Relaxed structures from a DFT study of the reaction Zn* + BF3(g) → [1 B in Zn's place, with 1 F adsorbed]* + ZnF2(g) at a top Zn atom (originally bonded to 3 O) on bare wurtzite ZnO(10-10)

They can include metastable forms and reference structures, such as a clean host or a free molecule. Learned potentials proposed many of the starting structures, and made any amorphous part.

A slab (BFO64Zn63), relaxed in r2SCAN+rVV10 with the first 64 atoms held:
129
Lattice="12.232 0 0 -5.4269 10.9622 0 0 0 30" pbc="T T F"
O 2.527 0.332 6
O 8.643 0.332 6
O 4.228 3.072 6
O 10.344 3.072 6
O -0.187 5.813 6
O 5.929 5.813 6
O 1.514 8.554 6
O 7.63 8.554 6
Zn 0.992 1.289 6.344
Zn 7.108 1.289 6.344
Zn 2.693 4.03 6.344
Zn 8.809 4.03 6.344
Zn -1.722 6.77 6.344
Zn 4.394 6.77 6.344
Zn -0.02 9.511 6.344
Zn 6.096 9.511 6.344
Zn 3.892 1.382 6.815
Zn 10.008 1.382 6.815
Zn -0.522 4.123 6.815
Zn 5.593 4.123 6.815
Zn 1.179 6.863 6.815
Zn 7.295 6.863 6.815
Zn -3.236 9.604 6.815
Zn 2.88 9.604 6.815
O 5.562 0.35 6.964
O 11.678 0.35 6.964
O 1.147 3.091 6.964
O 7.263 3.091 6.964
O 2.848 5.832 6.964
O 8.964 5.832 6.964
O -1.566 8.572 6.964
O 4.55 8.572 6.964
O 3.349 1.715 8.765
O 9.465 1.715 8.765
O -1.066 4.455 8.765
O 5.05 4.455 8.765
O 0.635 7.196 8.765
O 6.751 7.196 8.765
O -3.779 9.936 8.765
O 2.336 9.936 8.765
Zn 6.102 0.01 8.878
Zn 12.218 0.01 8.878
Zn 1.687 2.75 8.878
Zn 7.803 2.75 8.878
Zn 3.389 5.491 8.878
Zn 9.505 5.491 8.878
Zn -1.026 8.231 8.878
Zn 5.09 8.231 8.878
Zn 3.021 0.02 9.675
Zn 9.136 0.02 9.675
Zn 4.722 2.76 9.675
Zn 10.838 2.76 9.675
Zn 0.307 5.501 9.675
Zn 6.423 5.501 9.675
Zn 2.008 8.242 9.675
Zn 8.124 8.242 9.675
O 0.285 1.722 9.758
O 6.401 1.722 9.758
O 1.986 4.463 9.758
O 8.102 4.463 9.758
O -2.428 7.203 9.758
O 3.688 7.203 9.758
O -0.727 9.944 9.758
O 5.389 9.944 9.758
O 7.58 8.581 11.52
O 2.474 0.318 11.584
O 8.614 0.346 11.566
Zn 0.803 1.38 11.648
Zn 6.934 1.39 11.649
O 4.189 3.093 11.578
O 10.318 3.073 11.564
Zn 2.508 4.137 11.641
Zn 8.63 4.096 11.625
O -0.21 5.824 11.565
O 5.915 5.862 11.584
Zn -1.885 6.865 11.619
Zn 4.223 6.889 11.648
O 1.499 8.571 11.564
Zn -0.167 9.631 11.625
Zn 5.912 9.618 11.643
Zn 3.88 1.363 12.443
Zn 5.602 4.138 12.442
Zn 7.348 6.894 12.442
Zn -3.243 9.538 12.442
O 5.55 0.355 12.545
Zn 10.015 1.366 12.463
O 1.126 3.091 12.545
O 7.247 3.089 12.545
Zn -0.541 4.124 12.453
O 2.833 5.84 12.545
O 8.968 5.801 12.478
Zn 1.166 6.874 12.454
O -1.544 8.572 12.479
Zn 2.895 9.6 12.464
O 11.68 0.33 12.583
O 4.562 8.568 12.583
O 3.321 1.635 14.373
O 9.429 1.782 14.35
O -1.108 4.51 14.383
O 5.111 4.517 14.372
Zn 9.44 5.562 14.429
O 0.569 7.211 14.384
O 6.997 7.441 14.367
Zn -1.121 8.254 14.429
O -3.889 9.61 14.367
O 2.263 9.941 14.351
Zn 6.01 0.017 14.515
Zn 1.685 2.728 14.474
Zn 7.753 2.827 14.514
Zn 3.405 5.499 14.473
Zn 5.161 8.29 14.544
Zn 6.769 10.879 14.545
Zn -1.214 2.66 14.946
Zn 4.847 2.684 14.947
Zn 0.505 5.379 14.943
O -2.826 7.448 14.863
Zn 2.181 8.127 14.946
Zn 6.607 5.601 14.971
B -4.03 8.195 15.027
Zn -2.412 10.775 14.971
Zn 3.77 10.947 14.965
O 0.313 1.662 15.254
O 6.394 1.725 15.279
O 2.042 4.426 15.275
O 8.089 4.538 15.286
O 3.753 7.202 15.253
O -0.801 9.919 15.286
O 5.296 10 15.339
F 7.841 8.419 16.342

A slab (BFO64Zn63), relaxed in r2SCAN+rVV10 with the first 64 atoms held:
129
Lattice="12.232 0 0 -5.4269 10.9622 0 0 0 30" pbc="T T F"
O 2.527 0.332 6
O 8.643 0.332 6
O 4.228 3.072 6
O 10.344 3.072 6
O -0.187 5.813 6
O 5.929 5.813 6
O 1.514 8.554 6
O 7.63 8.554 6
Zn 0.992 1.289 6.344
Zn 7.108 1.289 6.344
Zn 2.693 4.03 6.344
Zn 8.809 4.03 6.344
Zn -1.722 6.77 6.344
Zn 4.394 6.77 6.344
Zn -0.02 9.511 6.344
Zn 6.096 9.511 6.344
Zn 3.892 1.382 6.815
Zn 10.008 1.382 6.815
Zn -0.522 4.123 6.815
Zn 5.593 4.123 6.815
Zn 1.179 6.863 6.815
Zn 7.295 6.863 6.815
Zn -3.236 9.604 6.815
Zn 2.88 9.604 6.815
O 5.562 0.35 6.964
O 11.678 0.35 6.964
O 1.147 3.091 6.964
O 7.263 3.091 6.964
O 2.848 5.832 6.964
O 8.964 5.832 6.964
O -1.566 8.572 6.964
O 4.55 8.572 6.964
O 3.349 1.715 8.765
O 9.465 1.715 8.765
O -1.066 4.455 8.765
O 5.05 4.455 8.765
O 0.635 7.196 8.765
O 6.751 7.196 8.765
O -3.779 9.936 8.765
O 2.336 9.936 8.765
Zn 6.102 0.01 8.878
Zn 12.218 0.01 8.878
Zn 1.687 2.75 8.878
Zn 7.803 2.75 8.878
Zn 3.389 5.491 8.878
Zn 9.505 5.491 8.878
Zn -1.026 8.231 8.878
Zn 5.09 8.231 8.878
Zn 3.021 0.02 9.675
Zn 9.136 0.02 9.675
Zn 4.722 2.76 9.675
Zn 10.838 2.76 9.675
Zn 0.307 5.501 9.675
Zn 6.423 5.501 9.675
Zn 2.008 8.242 9.675
Zn 8.124 8.242 9.675
O 0.285 1.722 9.758
O 6.401 1.722 9.758
O 1.986 4.463 9.758
O 8.102 4.463 9.758
O -2.428 7.203 9.758
O 3.688 7.203 9.758
O -0.727 9.944 9.758
O 5.389 9.944 9.758
O 7.595 8.575 11.531
O 2.485 0.34 11.576
O 8.603 0.351 11.553
Zn 6.93 1.39 11.646
O 4.187 3.058 11.586
O 10.316 3.091 11.563
Zn 2.52 4.121 11.639
Zn 8.632 4.09 11.625
O -0.215 5.834 11.561
O 5.881 5.838 11.578
Zn -1.887 6.869 11.614
Zn 4.204 6.9 11.647
O 1.503 8.573 11.572
Zn -0.177 9.625 11.63
Zn 0.787 1.377 11.675
Zn 5.941 9.661 11.656
Zn 7.32 6.862 12.338
Zn 10.04 1.349 12.434
Zn -0.508 4.114 12.429
Zn 5.587 4.107 12.436
Zn 3.876 1.336 12.513
O 2.833 5.834 12.537
O 8.948 5.815 12.489
Zn 1.169 6.87 12.453
O -1.574 8.573 12.495
Zn -3.253 9.613 12.453
Zn 2.91 9.611 12.454
O 5.566 0.341 12.555
O 11.669 0.349 12.56
O 1.15 3.092 12.561
O 7.248 3.092 12.551
O 4.59 8.572 12.579
O 9.411 1.741 14.325
O -1.084 4.53 14.348
O -3.929 9.45 14.347
O 3.343 1.609 14.427
O 5.114 4.515 14.366
Zn 9.463 5.5 14.405
O 0.578 7.209 14.385
O 7.03 7.387 14.419
Zn -1.109 8.276 14.413
O 2.362 9.957 14.36
Zn 6.087 0.017 14.502
Zn 1.705 2.697 14.501
Zn 7.753 2.777 14.515
Zn 3.413 5.512 14.466
Zn 5.173 8.328 14.503
B -3.969 8.097 14.622
Zn -1.264 2.674 14.879
Zn 0.536 5.364 14.936
O -2.837 7.403 14.926
Zn 2.187 8.138 14.934
Zn 4.838 2.688 14.961
Zn 6.634 5.508 14.958
Zn 3.931 10.912 14.964
O 3.78 7.222 15.217
O 6.38 1.727 15.304
O 0.259 1.763 15.283
O 2.074 4.422 15.271
O 8.132 4.49 15.299
O -0.694 9.887 15.289
Zn -5.205 10.837 15.257
O 5.392 9.93 15.492
Zn -2.254 10.857 15.452
F -3.684 10.823 16.631

A slab (BFO64Zn63), relaxed in r2SCAN+rVV10 with the first 64 atoms held:
129
Lattice="12.232 0 0 -5.4269 10.9622 0 0 0 30" pbc="T T F"
O 2.527 0.332 6
O 8.643 0.332 6
O 4.228 3.072 6
O 10.344 3.072 6
O -0.187 5.813 6
O 5.929 5.813 6
O 1.514 8.554 6
O 7.63 8.554 6
Zn 0.992 1.289 6.344
Zn 7.108 1.289 6.344
Zn 2.693 4.03 6.344
Zn 8.809 4.03 6.344
Zn -1.722 6.77 6.344
Zn 4.394 6.77 6.344
Zn -0.02 9.511 6.344
Zn 6.096 9.511 6.344
Zn 3.892 1.382 6.815
Zn 10.008 1.382 6.815
Zn -0.522 4.123 6.815
Zn 5.593 4.123 6.815
Zn 1.179 6.863 6.815
Zn 7.295 6.863 6.815
Zn -3.236 9.604 6.815
Zn 2.88 9.604 6.815
O 5.562 0.35 6.964
O 11.678 0.35 6.964
O 1.147 3.091 6.964
O 7.263 3.091 6.964
O 2.848 5.832 6.964
O 8.964 5.832 6.964
O -1.566 8.572 6.964
O 4.55 8.572 6.964
O 3.349 1.715 8.765
O 9.465 1.715 8.765
O -1.066 4.455 8.765
O 5.05 4.455 8.765
O 0.635 7.196 8.765
O 6.751 7.196 8.765
O -3.779 9.936 8.765
O 2.336 9.936 8.765
Zn 6.102 0.01 8.878
Zn 12.218 0.01 8.878
Zn 1.687 2.75 8.878
Zn 7.803 2.75 8.878
Zn 3.389 5.491 8.878
Zn 9.505 5.491 8.878
Zn -1.026 8.231 8.878
Zn 5.09 8.231 8.878
Zn 3.021 0.02 9.675
Zn 9.136 0.02 9.675
Zn 4.722 2.76 9.675
Zn 10.838 2.76 9.675
Zn 0.307 5.501 9.675
Zn 6.423 5.501 9.675
Zn 2.008 8.242 9.675
Zn 8.124 8.242 9.675
O 0.285 1.722 9.758
O 6.401 1.722 9.758
O 1.986 4.463 9.758
O 8.102 4.463 9.758
O -2.428 7.203 9.758
O 3.688 7.203 9.758
O -0.727 9.944 9.758
O 5.389 9.944 9.758
O 7.601 8.575 11.537
O 2.486 0.341 11.566
O 8.63 0.35 11.566
Zn 6.947 1.4 11.643
O 4.194 3.096 11.559
O 10.318 3.081 11.564
Zn 2.516 4.128 11.648
Zn 8.633 4.1 11.624
O -0.229 5.838 11.563
O 5.875 5.815 11.591
Zn -1.895 6.883 11.624
Zn 4.195 6.87 11.648
O 1.499 8.563 11.568
Zn -0.177 9.609 11.62
Zn 5.93 9.623 11.635
Zn 0.82 1.401 11.652
Zn 7.304 6.854 12.342
Zn -0.529 4.128 12.445
Zn 2.904 9.598 12.447
O 5.578 0.329 12.512
Zn 3.911 1.363 12.469
Zn 10.037 1.366 12.462
O 7.257 3.099 12.547
Zn 5.57 4.087 12.513
O 8.947 5.822 12.497
Zn 1.142 6.878 12.475
O -1.575 8.584 12.515
Zn -3.237 9.623 12.464
O 11.702 0.327 12.58
O 1.124 3.103 12.551
O 2.808 5.842 12.558
O 4.578 8.558 12.561
O 3.396 1.745 14.286
O -3.995 9.458 14.331
O 2.316 9.945 14.339
Zn 6.079 0.04 14.442
O 9.465 1.773 14.351
O -1.104 4.505 14.375
O 5.098 4.534 14.431
Zn 9.455 5.514 14.417
O 0.488 7.262 14.392
O 6.974 7.388 14.418
Zn 1.74 2.725 14.493
Zn 7.77 2.798 14.508
Zn 3.386 5.505 14.493
Zn 5.1 8.306 14.512
Zn -1.204 8.377 14.464
Zn 6.833 10.873 14.537
B 8.195 8.113 14.616
Zn -1.169 2.651 14.938
Zn 0.484 5.425 14.94
O -2.896 7.429 14.928
Zn 2.117 8.139 14.95
Zn 6.626 5.518 14.986
Zn 3.829 10.94 14.977
O 0.348 1.65 15.245
O 6.393 1.735 15.232
O 3.708 7.23 15.244
Zn 4.817 2.789 15.296
O 1.999 4.458 15.274
O 8.129 4.506 15.315
O -0.71 9.945 15.368
O 5.355 9.979 15.351
Zn 3.645 0.428 15.696
F 3.874 1.927 16.861

A slab (BFO64Zn63), relaxed in r2SCAN+rVV10 with the first 64 atoms held:
129
Lattice="12.232 0 0 -5.4269 10.9622 0 0 0 30" pbc="T T F"
O 2.527 0.332 6
O 8.643 0.332 6
O 4.228 3.072 6
O 10.344 3.072 6
O -0.187 5.813 6
O 5.929 5.813 6
O 1.514 8.554 6
O 7.63 8.554 6
Zn 0.992 1.289 6.344
Zn 7.108 1.289 6.344
Zn 2.693 4.03 6.344
Zn 8.809 4.03 6.344
Zn -1.722 6.77 6.344
Zn 4.394 6.77 6.344
Zn -0.02 9.511 6.344
Zn 6.096 9.511 6.344
Zn 3.892 1.382 6.815
Zn 10.008 1.382 6.815
Zn -0.522 4.123 6.815
Zn 5.593 4.123 6.815
Zn 1.179 6.863 6.815
Zn 7.295 6.863 6.815
Zn -3.236 9.604 6.815
Zn 2.88 9.604 6.815
O 5.562 0.35 6.964
O 11.678 0.35 6.964
O 1.147 3.091 6.964
O 7.263 3.091 6.964
O 2.848 5.832 6.964
O 8.964 5.832 6.964
O -1.566 8.572 6.964
O 4.55 8.572 6.964
O 3.349 1.715 8.765
O 9.465 1.715 8.765
O -1.066 4.455 8.765
O 5.05 4.455 8.765
O 0.635 7.196 8.765
O 6.751 7.196 8.765
O -3.779 9.936 8.765
O 2.336 9.936 8.765
Zn 6.102 0.01 8.878
Zn 12.218 0.01 8.878
Zn 1.687 2.75 8.878
Zn 7.803 2.75 8.878
Zn 3.389 5.491 8.878
Zn 9.505 5.491 8.878
Zn -1.026 8.231 8.878
Zn 5.09 8.231 8.878
Zn 3.021 0.02 9.675
Zn 9.136 0.02 9.675
Zn 4.722 2.76 9.675
Zn 10.838 2.76 9.675
Zn 0.307 5.501 9.675
Zn 6.423 5.501 9.675
Zn 2.008 8.242 9.675
Zn 8.124 8.242 9.675
O 0.285 1.722 9.758
O 6.401 1.722 9.758
O 1.986 4.463 9.758
O 8.102 4.463 9.758
O -2.428 7.203 9.758
O 3.688 7.203 9.758
O -0.727 9.944 9.758
O 5.389 9.944 9.758
O 10.318 3.082 11.55
O -0.214 5.826 11.541
O 1.491 8.567 11.55
O 7.579 8.582 11.541
O 2.465 0.331 11.581
O 8.599 0.355 11.564
Zn 0.787 1.393 11.646
O 4.193 3.09 11.57
Zn 2.509 4.137 11.636
O 5.9 5.863 11.581
Zn -1.875 6.859 11.647
Zn 4.204 6.898 11.646
Zn 5.9 9.625 11.634
Zn 6.918 1.4 11.655
Zn 8.656 4.132 11.652
Zn -0.187 9.592 11.652
Zn 3.88 1.374 12.441
Zn 5.592 4.133 12.441
Zn 7.37 6.84 12.352
Zn -3.185 9.542 12.353
O 5.536 0.343 12.542
Zn 9.98 1.398 12.461
O 1.141 3.082 12.53
O 7.252 3.108 12.542
Zn -0.522 4.136 12.459
O 2.847 5.83 12.53
Zn 1.164 6.852 12.459
Zn 2.85 9.617 12.461
O 11.649 0.344 12.563
O 8.983 5.821 12.569
O -1.555 8.55 12.57
O 4.536 8.591 12.563
O -1.099 4.438 14.308
O 0.638 7.236 14.307
O 3.29 1.666 14.358
O 9.425 1.785 14.364
O 5.07 4.532 14.358
O 6.945 7.526 14.374
O -3.987 9.619 14.374
O 2.257 9.944 14.364
Zn 1.653 2.8 14.477
Zn 7.763 2.858 14.516
Zn 3.328 5.496 14.476
Zn 5.069 8.348 14.501
Zn 6.676 10.936 14.501
Zn 0.559 10.957 14.517
Zn -2.664 5.574 14.643
Zn -1.075 8.134 14.644
B -4.065 8.217 14.606
Zn -1.191 2.654 14.942
Zn 4.841 2.689 14.929
Zn 6.578 5.6 14.913
O -2.962 7.532 14.893
Zn 2.196 8.11 14.941
Zn -2.424 10.802 14.912
Zn 9.16 0.007 14.996
O 6.389 1.727 15.241
O 0.338 1.647 15.26
O 1.944 4.488 15.286
O 8.066 4.587 15.287
Zn 0.358 5.472 15.267
O 3.777 7.186 15.259
O -0.856 9.919 15.287
O 5.273 10.014 15.369
F -1.068 6.357 16.165
